Relaxed structures from a DFT study of the etch step (*Ge)GeF3 + HCl(g) → *GeH + GeClF3(g) (HCl breaking the last Ge-Ge back bond; once the site has reacted with 2 HF) on Ge(100)-(2×1), with one H on each dimer atom

They can include metastable forms, forms that only their symmetry keeps from distorting, and reference structures, such as a clean host or a free molecule. Many lattices were held, and may come from another functional. Learned potentials proposed many of the starting structures, and made any amorphous part.

A slab (1 Cl, 3 F, 56 Ge and 26 H atoms), relaxed in r2SCAN+rVV10 with the first 32 atoms held:
86
Lattice="11.3135 0 0 0 11.3135 0 0 0 27.5" pbc="T T F"
H 3.677 0.849 6.007
H 9.331 0.846 6
H 4.808 1.98 6.007
H 10.467 1.982 6
H 0.846 3.674 6
H 6.505 3.677 6.007
H 1.982 4.811 6
H 7.637 4.808 6.007
H 3.674 6.503 6
H 9.334 6.505 6.007
H 4.811 7.639 6
H 10.465 7.637 6.007
H 0.849 9.334 6.007
H 6.503 9.331 6
H 1.98 10.465 6.007
H 7.639 10.467 6
Ge 2.828 0 6.937
Ge 8.485 0 6.937
Ge 0 2.828 6.937
Ge 5.657 2.828 6.937
Ge 2.828 5.657 6.937
Ge 8.485 5.657 6.937
Ge 0 8.485 6.937
Ge 5.657 8.485 6.937
Ge 1.414 1.414 8.352
Ge 7.071 1.414 8.352
Ge 4.243 4.243 8.352
Ge 9.899 4.243 8.352
Ge 1.414 7.071 8.352
Ge 7.071 7.071 8.352
Ge 4.243 9.899 8.352
Ge 9.899 9.899 8.352
Ge 0.024 5.636 9.746
Ge 5.669 0.008 9.773
Ge 11.288 0.022 9.762
Ge 2.83 2.846 9.771
Ge 8.505 2.796 9.767
Ge 5.627 5.681 9.764
Ge 2.849 8.456 9.761
Ge 8.468 8.494 9.763
Ge 7.076 4.255 11.09
Ge 9.919 7.059 11.092
Ge 1.416 9.897 11.082
Ge 4.275 1.464 11.169
Ge 1.414 4.239 11.226
Ge 7.055 9.897 11.224
Ge 9.894 1.406 11.271
Ge 4.239 7.067 11.27
Ge 8.521 5.621 12.45
Ge 11.311 8.489 12.461
Ge 2.836 11.3 12.45
Ge 5.736 2.892 12.58
Ge 0.019 2.838 12.693
Ge 2.767 5.676 12.714
Ge 5.64 8.516 12.7
Ge 8.456 11.279 12.702
Ge 7.222 7.068 13.895
Ge 1.442 1.277 13.973
Ge 4.135 4.078 14.042
Ge 9.85 4.291 14.019
Ge 1.306 7.168 14.047
Ge 9.945 9.795 14.016
Ge 4.138 9.967 14.033
Ge 7.02 1.441 14.07
H 6.432 5.964 14.649
Ge 5.113 0.497 15.307
Ge 3.261 2.176 15.304
Ge 10.774 6.168 15.302
Ge 9.006 7.934 15.301
Ge 2.269 9.028 15.309
Ge 0.48 10.767 15.267
Ge 8.5 2.821 15.422
F 4.54 7.206 15.741
Ge 4.813 5.488 15.948
H 9.476 1.885 16.167
H 7.701 3.625 16.458
H 2.838 2.585 16.723
H 11.166 5.788 16.745
H 8.563 8.322 16.725
H 0.099 11.2 16.699
H 5.476 0.111 16.755
H 2.596 8.699 16.776
F 6.195 5.454 17.001
F 3.591 5.188 17.185
H 4.423 3.881 18.404
Cl 5.06 2.826 18.787

A slab (1 Cl, 3 F, 56 Ge and 26 H atoms), relaxed in r2SCAN+rVV10 with the first 32 atoms held:
86
Lattice="11.3135 0 0 0 11.3135 0 0 0 27.5" pbc="T T F"
H 3.677 0.849 6.007
H 9.331 0.846 6
H 4.808 1.98 6.007
H 10.467 1.982 6
H 0.846 3.674 6
H 6.505 3.677 6.007
H 1.982 4.811 6
H 7.637 4.808 6.007
H 3.674 6.503 6
H 9.334 6.505 6.007
H 4.811 7.639 6
H 10.465 7.637 6.007
H 0.849 9.334 6.007
H 6.503 9.331 6
H 1.98 10.465 6.007
H 7.639 10.467 6
Ge 2.828 0 6.937
Ge 8.485 0 6.937
Ge 0 2.828 6.937
Ge 5.657 2.828 6.937
Ge 2.828 5.657 6.937
Ge 8.485 5.657 6.937
Ge 0 8.485 6.937
Ge 5.657 8.485 6.937
Ge 1.414 1.414 8.352
Ge 7.071 1.414 8.352
Ge 4.243 4.243 8.352
Ge 9.899 4.243 8.352
Ge 1.414 7.071 8.352
Ge 7.071 7.071 8.352
Ge 4.243 9.899 8.352
Ge 9.899 9.899 8.352
Ge 0.018 5.635 9.744
Ge 2.846 8.467 9.75
Ge 5.674 0.003 9.784
Ge 11.288 0.023 9.765
Ge 2.833 2.844 9.765
Ge 8.506 2.794 9.771
Ge 5.628 5.678 9.763
Ge 8.465 8.497 9.763
Ge 7.074 4.248 11.1
Ge 9.91 7.057 11.09
Ge 1.414 9.895 11.084
Ge 4.263 1.458 11.173
Ge 1.42 4.235 11.206
Ge 4.24 7.086 11.242
Ge 7.054 9.884 11.242
Ge 9.892 1.403 11.279
Ge 8.515 5.62 12.459
Ge 11.299 8.487 12.456
Ge 2.847 11.282 12.46
Ge 5.726 2.873 12.6
Ge 0.031 2.844 12.684
Ge 2.751 5.71 12.657
Ge 5.653 8.477 12.717
Ge 8.444 11.283 12.72
Ge 7.219 7.025 13.946
Ge 1.4 1.22 13.962
Ge 9.873 4.297 14.007
Ge 4.379 4.433 13.981
Ge 1.303 7.163 14.023
Ge 9.929 9.778 14.014
Ge 4.147 9.929 14.031
Ge 7.03 1.468 14.114
H 6.495 5.904 14.739
H 3.351 3.369 14.82
F 4.3 7.095 15.165
Ge 5.159 0.422 15.333
Ge 10.793 6.163 15.3
Ge 9.015 7.919 15.31
Ge 2.288 8.979 15.308
Ge 0.477 10.705 15.273
Ge 8.63 2.761 15.431
Ge 3.151 1.874 15.511
H 9.674 1.735 15.931
Ge 4.647 5.579 16.158
H 8.018 3.48 16.635
H 11.191 5.772 16.736
H 8.583 8.313 16.735
H 0.096 11.191 16.69
H 5.519 0.038 16.782
F 3.042 5.591 16.846
H 2.629 8.645 16.768
H 2.693 2.276 16.922
F 5.724 6.526 17.14
Cl 5.339 3.663 17.213

A slab (1 Cl, 3 F, 56 Ge and 26 H atoms), relaxed in r2SCAN+rVV10 with the first 32 atoms held:
86
Lattice="11.3135 0 0 0 11.3135 0 0 0 27.5" pbc="T T F"
H 3.677 0.849 6.007
H 9.331 0.846 6
H 4.808 1.98 6.007
H 10.467 1.982 6
H 0.846 3.674 6
H 6.505 3.677 6.007
H 1.982 4.811 6
H 7.637 4.808 6.007
H 3.674 6.503 6
H 9.334 6.505 6.007
H 4.811 7.639 6
H 10.465 7.637 6.007
H 0.849 9.334 6.007
H 6.503 9.331 6
H 1.98 10.465 6.007
H 7.639 10.467 6
Ge 2.828 0 6.937
Ge 8.485 0 6.937
Ge 0 2.828 6.937
Ge 5.657 2.828 6.937
Ge 2.828 5.657 6.937
Ge 8.485 5.657 6.937
Ge 0 8.485 6.937
Ge 5.657 8.485 6.937
Ge 1.414 1.414 8.352
Ge 7.071 1.414 8.352
Ge 4.243 4.243 8.352
Ge 9.899 4.243 8.352
Ge 1.414 7.071 8.352
Ge 7.071 7.071 8.352
Ge 4.243 9.899 8.352
Ge 9.899 9.899 8.352
Ge 0.023 5.631 9.747
Ge 2.845 8.468 9.746
Ge 5.665 0.012 9.79
Ge 11.288 0.024 9.763
Ge 2.833 2.843 9.767
Ge 8.506 2.794 9.766
Ge 5.63 5.679 9.762
Ge 8.464 8.496 9.763
Ge 7.079 4.248 11.094
Ge 9.914 7.057 11.087
Ge 1.415 9.898 11.082
Ge 4.266 1.478 11.193
Ge 1.428 4.235 11.215
Ge 4.23 7.084 11.235
Ge 7.05 9.887 11.237
Ge 9.895 1.404 11.273
Ge 8.522 5.616 12.45
Ge 11.299 8.489 12.452
Ge 2.842 11.285 12.464
Ge 5.715 2.925 12.615
Ge 0.034 2.838 12.688
Ge 2.78 5.692 12.667
Ge 5.647 8.473 12.705
Ge 8.442 11.285 12.707
Ge 7.185 6.987 13.93
Ge 1.379 1.198 13.979
Ge 9.875 4.293 14.005
Ge 1.303 7.152 14.009
Ge 9.903 9.76 14.005
Ge 4.14 9.922 14.03
Ge 7.028 1.479 14.084
Ge 4.42 4.496 14.073
H 3.344 3.293 14.642
H 6.421 5.868 14.69
Ge 5.165 0.427 15.308
Ge 10.79 6.161 15.295
Ge 8.989 7.89 15.29
Ge 2.27 8.978 15.306
Ge 0.446 10.681 15.278
Ge 8.633 2.745 15.416
Ge 3.167 1.891 15.471
F 4.518 7.133 15.532
H 9.671 1.718 15.924
F 2.504 5.213 16.276
Ge 4.228 5.584 16.391
H 8.025 3.458 16.627
H 11.153 5.793 16.744
H 8.573 8.295 16.719
H 0.082 11.15 16.704
H 5.515 0.06 16.765
H 2.609 8.638 16.767
H 2.805 2.424 16.866
Cl 5.452 3.997 17.345
F 4.098 6.457 17.889

A slab (1 Cl, 3 F, 56 Ge and 26 H atoms), relaxed in r2SCAN+rVV10 with the first 32 atoms held:
86
Lattice="11.3135 0 0 0 11.3135 0 0 0 27.5" pbc="T T F"
H 3.677 0.849 6.007
H 9.331 0.846 6
H 4.808 1.98 6.007
H 10.467 1.982 6
H 0.846 3.674 6
H 6.505 3.677 6.007
H 1.982 4.811 6
H 7.637 4.808 6.007
H 3.674 6.503 6
H 9.334 6.505 6.007
H 4.811 7.639 6
H 10.465 7.637 6.007
H 0.849 9.334 6.007
H 6.503 9.331 6
H 1.98 10.465 6.007
H 7.639 10.467 6
Ge 2.828 0 6.937
Ge 8.485 0 6.937
Ge 0 2.828 6.937
Ge 5.657 2.828 6.937
Ge 2.828 5.657 6.937
Ge 8.485 5.657 6.937
Ge 0 8.485 6.937
Ge 5.657 8.485 6.937
Ge 1.414 1.414 8.352
Ge 7.071 1.414 8.352
Ge 4.243 4.243 8.352
Ge 9.899 4.243 8.352
Ge 1.414 7.071 8.352
Ge 7.071 7.071 8.352
Ge 4.243 9.899 8.352
Ge 9.899 9.899 8.352
Ge 5.664 0.015 9.774
Ge 11.291 0.024 9.761
Ge 2.823 2.845 9.766
Ge 8.501 2.802 9.772
Ge 0.026 5.63 9.76
Ge 5.633 5.676 9.762
Ge 2.849 8.461 9.753
Ge 8.467 8.494 9.759
Ge 7.046 4.224 11.11
Ge 9.895 7.046 11.098
Ge 1.414 9.894 11.08
Ge 4.266 1.47 11.166
Ge 1.448 4.253 11.241
Ge 4.226 7.062 11.247
Ge 7.066 9.911 11.214
Ge 9.905 1.414 11.268
Ge 11.305 8.476 12.445
Ge 8.479 5.612 12.467
Ge 2.847 11.291 12.451
Ge 5.615 2.943 12.616
Ge 0.031 2.854 12.696
Ge 2.867 5.617 12.744
Ge 5.661 8.499 12.657
Ge 8.46 11.297 12.696
Ge 7.177 7.05 13.932
Ge 1.446 1.262 13.979
Ge 7 1.483 14.015
Ge 9.85 4.301 14.019
Ge 1.327 7.128 13.983
Ge 9.938 9.785 13.992
Ge 4.159 9.925 14.006
Ge 4.617 4.592 14.245
H 6.259 6.043 14.716
H 3.613 3.447 15.19
Ge 5.199 0.407 15.295
Ge 10.789 6.182 15.281
Ge 9.007 7.933 15.284
Ge 2.266 8.99 15.262
Ge 0.48 10.737 15.252
Ge 8.442 2.871 15.407
Ge 3.228 1.903 15.506
H 9.349 1.972 16.279
H 7.602 3.74 16.367
F 2.667 5.621 16.665
H 11.158 5.812 16.734
F 4.977 7.217 16.673
H 8.605 8.335 16.72
H 2.615 8.651 16.732
H 0.122 11.153 16.699
H 5.592 11.303 16.732
H 2.791 2.094 16.979
Ge 4.064 6.066 17.541
Cl 5.189 4.416 18.146
F 3.485 6.884 18.918

A slab (1 Cl, 3 F, 56 Ge and 26 H atoms), relaxed in r2SCAN+rVV10 with the first 32 atoms held:
86
Lattice="11.3135 0 0 0 11.3135 0 0 0 27.5" pbc="T T F"
H 3.677 0.849 6.007
H 9.331 0.846 6
H 4.808 1.98 6.007
H 10.467 1.982 6
H 0.846 3.674 6
H 6.505 3.677 6.007
H 1.982 4.811 6
H 7.637 4.808 6.007
H 3.674 6.503 6
H 9.334 6.505 6.007
H 4.811 7.639 6
H 10.465 7.637 6.007
H 0.849 9.334 6.007
H 6.503 9.331 6
H 1.98 10.465 6.007
H 7.639 10.467 6
Ge 2.828 0 6.937
Ge 8.485 0 6.937
Ge 0 2.828 6.937
Ge 5.657 2.828 6.937
Ge 2.828 5.657 6.937
Ge 8.485 5.657 6.937
Ge 0 8.485 6.937
Ge 5.657 8.485 6.937
Ge 1.414 1.414 8.352
Ge 7.071 1.414 8.352
Ge 4.243 4.243 8.352
Ge 9.899 4.243 8.352
Ge 1.414 7.071 8.352
Ge 7.071 7.071 8.352
Ge 4.243 9.899 8.352
Ge 9.899 9.899 8.352
Ge 0.012 5.641 9.745
Ge 5.669 0.003 9.78
Ge 11.289 0.025 9.759
Ge 2.829 2.844 9.771
Ge 8.511 2.797 9.762
Ge 5.629 5.681 9.762
Ge 2.851 8.459 9.76
Ge 8.466 8.495 9.765
Ge 7.091 4.263 11.082
Ge 9.91 7.061 11.104
Ge 1.421 9.905 11.079
Ge 4.275 1.464 11.172
Ge 1.39 4.23 11.21
Ge 7.051 9.884 11.238
Ge 9.898 1.41 11.266
Ge 4.236 7.063 11.265
Ge 8.515 5.621 12.473
Ge 0.002 8.498 12.453
Ge 2.835 11.304 12.462
Ge 5.757 2.895 12.561
Ge 0.017 2.835 12.705
Ge 2.736 5.674 12.675
Ge 5.64 8.485 12.72
Ge 8.463 11.286 12.691
Ge 7.21 7.038 13.947
Ge 1.445 1.282 13.998
Ge 4.118 4.084 13.969
Ge 9.863 4.3 14.036
Ge 1.31 7.174 14.035
Ge 9.954 9.813 14.001
Ge 4.143 9.956 14.032
Ge 7.043 1.455 14.06
H 6.484 5.953 14.791
Ge 5.14 0.493 15.273
Ge 3.307 2.177 15.27
Ge 10.779 6.196 15.295
Ge 9.017 7.959 15.281
Ge 2.272 9.027 15.314
Ge 0.483 10.766 15.278
Ge 8.494 2.848 15.435
F 4.649 7.235 15.847
Ge 4.548 5.489 15.92
H 9.439 1.922 16.228
H 7.657 3.671 16.429
H 5.489 0.14 16.736
H 3.016 2.596 16.72
H 8.597 8.349 16.712
H 0.092 11.189 16.711
F 3.004 5.407 16.786
H 11.144 5.873 16.753
H 2.598 8.68 16.777
F 5.648 5.081 17.194
H 1.657 4.317 17.651
Cl 0.725 3.529 18.073

A slab (1 Cl, 3 F, 56 Ge and 26 H atoms), relaxed in r2SCAN+rVV10 with the first 32 atoms held:
86
Lattice="11.3135 0 0 0 11.3135 0 0 0 27.5" pbc="T T F"
H 3.677 0.849 6.007
H 9.331 0.846 6
H 4.808 1.98 6.007
H 10.467 1.982 6
H 0.846 3.674 6
H 6.505 3.677 6.007
H 1.982 4.811 6
H 7.637 4.808 6.007
H 3.674 6.503 6
H 9.334 6.505 6.007
H 4.811 7.639 6
H 10.465 7.637 6.007
H 0.849 9.334 6.007
H 6.503 9.331 6
H 1.98 10.465 6.007
H 7.639 10.467 6
Ge 2.828 0 6.937
Ge 8.485 0 6.937
Ge 0 2.828 6.937
Ge 5.657 2.828 6.937
Ge 2.828 5.657 6.937
Ge 8.485 5.657 6.937
Ge 0 8.485 6.937
Ge 5.657 8.485 6.937
Ge 1.414 1.414 8.352
Ge 7.071 1.414 8.352
Ge 4.243 4.243 8.352
Ge 9.899 4.243 8.352
Ge 1.414 7.071 8.352
Ge 7.071 7.071 8.352
Ge 4.243 9.899 8.352
Ge 9.899 9.899 8.352
Ge 5.669 0.012 9.762
Ge 11.287 0.023 9.761
Ge 2.832 2.844 9.771
Ge 8.5 2.8 9.765
Ge 0.026 5.633 9.761
Ge 5.628 5.681 9.765
Ge 2.853 8.451 9.756
Ge 8.471 8.492 9.764
Ge 7.068 4.25 11.095
Ge 9.899 7.043 11.113
Ge 1.414 9.885 11.071
Ge 4.27 1.45 11.163
Ge 1.439 4.242 11.242
Ge 7.072 9.924 11.207
Ge 9.888 1.41 11.262
Ge 4.254 7.081 11.271
Ge 2.831 11.283 12.443
Ge 8.475 5.621 12.486
Ge -0.001 8.478 12.454
Ge 5.731 2.868 12.571
Ge 0.009 2.84 12.675
Ge 2.807 5.689 12.739
Ge 5.666 8.555 12.671
Ge 8.47 11.279 12.711
Ge 1.408 1.254 13.937
Ge 7.176 7.095 13.92
Ge 9.849 4.288 14.013
Ge 1.31 7.155 14.038
Ge 9.949 9.771 14.018
Ge 4.146 9.964 14.034
Ge 7.022 1.442 14.075
Ge 4.173 4.075 14.053
H 6.198 6.161 14.653
Ge 5.07 0.538 15.286
Ge 3.195 2.18 15.258
Ge 10.775 6.161 15.292
Ge 9.002 7.919 15.304
Ge 2.278 9.004 15.302
Ge 0.486 10.746 15.261
Ge 8.529 2.801 15.423
H 9.511 1.842 16.13
Ge 5.011 4.853 16.25
H 7.776 3.595 16.501
H 2.756 2.577 16.679
H 11.163 5.782 16.736
H 8.631 8.311 16.742
H 0.126 11.189 16.696
H 5.412 0.226 16.766
H 2.636 8.636 16.753
F 6.374 5.71 16.913
F 3.682 5.725 16.959
F 5.167 3.419 17.238
Cl 5.681 8.516 17.378
H 5.482 9.786 17.4

A slab (1 Cl, 3 F, 56 Ge and 26 H atoms), relaxed in r2SCAN+rVV10 with the first 32 atoms held:
86
Lattice="11.3135 0 0 0 11.3135 0 0 0 27.5" pbc="T T F"
H 3.677 0.849 6.007
H 9.331 0.846 6
H 4.808 1.98 6.007
H 10.467 1.982 6
H 0.846 3.674 6
H 6.505 3.677 6.007
H 1.982 4.811 6
H 7.637 4.808 6.007
H 3.674 6.503 6
H 9.334 6.505 6.007
H 4.811 7.639 6
H 10.465 7.637 6.007
H 0.849 9.334 6.007
H 6.503 9.331 6
H 1.98 10.465 6.007
H 7.639 10.467 6
Ge 2.828 0 6.937
Ge 8.485 0 6.937
Ge 0 2.828 6.937
Ge 5.657 2.828 6.937
Ge 2.828 5.657 6.937
Ge 8.485 5.657 6.937
Ge 0 8.485 6.937
Ge 5.657 8.485 6.937
Ge 1.414 1.414 8.352
Ge 7.071 1.414 8.352
Ge 4.243 4.243 8.352
Ge 9.899 4.243 8.352
Ge 1.414 7.071 8.352
Ge 7.071 7.071 8.352
Ge 4.243 9.899 8.352
Ge 9.899 9.899 8.352
Ge 0.014 5.639 9.742
Ge 5.67 0.004 9.78
Ge 11.288 0.023 9.761
Ge 2.829 2.846 9.768
Ge 8.509 2.795 9.765
Ge 5.629 5.681 9.763
Ge 2.85 8.459 9.762
Ge 8.465 8.498 9.764
Ge 7.087 4.261 11.086
Ge 9.914 7.064 11.095
Ge 1.418 9.903 11.082
Ge 4.275 1.468 11.168
Ge 1.394 4.232 11.208
Ge 7.054 9.888 11.239
Ge 9.893 1.403 11.27
Ge 4.24 7.065 11.268
Ge 8.52 5.626 12.459
Ge 0.002 8.491 12.458
Ge 2.836 11.308 12.453
Ge 5.751 2.895 12.57
Ge 0.021 2.829 12.694
Ge 2.741 5.673 12.679
Ge 5.646 8.492 12.719
Ge 8.459 11.282 12.709
Ge 7.224 7.041 13.94
Ge 1.451 1.285 13.989
Ge 4.119 4.085 13.99
Ge 9.866 4.297 14.012
Ge 1.313 7.169 14.042
Ge 9.955 9.799 14.013
Ge 4.143 9.969 14.021
Ge 7.027 1.453 14.078
H 6.492 5.946 14.765
Ge 5.118 0.495 15.296
Ge 3.283 2.194 15.304
Ge 10.792 6.168 15.303
Ge 9.029 7.937 15.299
Ge 2.279 9.03 15.305
Ge 0.487 10.766 15.271
Ge 8.455 2.899 15.423
F 4.682 7.314 15.742
Ge 4.544 5.575 15.89
H 9.358 2.037 16.327
H 7.596 3.809 16.316
H 5.468 0.077 16.735
H 2.914 2.643 16.73
H 11.176 5.787 16.746
H 8.6 8.327 16.728
H 0.1 11.192 16.705
F 3.027 5.531 16.756
H 2.606 8.692 16.769
F 5.667 5.277 17.207
H 5.768 3.727 18.149
Cl 5.799 2.505 18.572

A slab (55 Ge and 26 H atoms), relaxed in r2SCAN+rVV10 with the first 32 atoms held:
81
Lattice="11.3135 0 0 0 11.3135 0 0 0 27.5" pbc="T T F"
H 3.677 0.849 6.007
H 9.331 0.846 6
H 4.808 1.98 6.007
H 10.467 1.982 6
H 0.846 3.674 6
H 6.505 3.677 6.007
H 1.982 4.811 6
H 7.637 4.808 6.007
H 3.674 6.503 6
H 9.334 6.505 6.007
H 4.811 7.639 6
H 10.465 7.637 6.007
H 0.849 9.334 6.007
H 6.503 9.331 6
H 1.98 10.465 6.007
H 7.639 10.467 6
Ge 2.828 0 6.937
Ge 8.485 0 6.937
Ge 0 2.828 6.937
Ge 5.657 2.828 6.937
Ge 2.828 5.657 6.937
Ge 8.485 5.657 6.937
Ge 0 8.485 6.937
Ge 5.657 8.485 6.937
Ge 1.414 1.414 8.352
Ge 7.071 1.414 8.352
Ge 4.243 4.243 8.352
Ge 9.899 4.243 8.352
Ge 1.414 7.071 8.352
Ge 7.071 7.071 8.352
Ge 4.243 9.899 8.352
Ge 9.899 9.899 8.352
Ge 5.666 0.015 9.77
Ge 11.291 0.024 9.759
Ge 2.822 2.844 9.765
Ge 8.498 2.805 9.774
Ge 0.018 5.633 9.763
Ge 5.635 5.674 9.762
Ge 2.854 8.459 9.752
Ge 8.467 8.494 9.76
Ge 7.036 4.218 11.118
Ge 9.88 7.04 11.11
Ge 1.414 9.892 11.075
Ge 4.271 1.47 11.158
Ge 1.443 4.252 11.236
Ge 4.232 7.059 11.247
Ge 7.071 9.915 11.21
Ge 9.905 1.413 11.266
Ge 11.305 8.477 12.442
Ge 2.847 11.295 12.438
Ge 8.46 5.604 12.486
Ge 5.598 2.944 12.624
Ge 5.672 8.5 12.649
Ge 0.031 2.852 12.695
Ge 2.87 5.606 12.733
Ge 8.466 11.299 12.698
Ge 1.463 1.27 13.975
Ge 7.003 1.486 14.011
Ge 9.85 4.295 14.024
Ge 1.338 7.126 13.964
Ge 7.188 7.073 13.957
Ge 9.963 9.803 13.995
Ge 4.165 9.929 13.982
Ge 4.619 4.607 14.257
H 6.261 6.141 14.814
H 3.637 3.468 15.242
Ge 2.294 8.975 15.247
Ge 5.205 0.402 15.283
Ge 10.802 6.182 15.268
Ge 9.037 7.951 15.283
Ge 0.517 10.735 15.252
Ge 8.432 2.876 15.413
Ge 3.246 1.909 15.501
H 9.325 1.985 16.306
H 7.572 3.752 16.349
H 11.19 5.812 16.719
H 8.631 8.332 16.725
H 2.682 8.604 16.698
H 0.158 11.144 16.7
H 5.593 11.286 16.717
H 2.791 2.06 16.974

A free molecule (1 Cl, 3 F and 1 Ge atoms), relaxed in r2SCAN+rVV10:
5
pbc="F F F"
Ge -0.025 0.034 -0.014
F -1.387 -0.524 -0.866
F -0.589 0.94 1.309
F 0.82 1.094 -1.04
Cl 1.18 -1.544 0.611
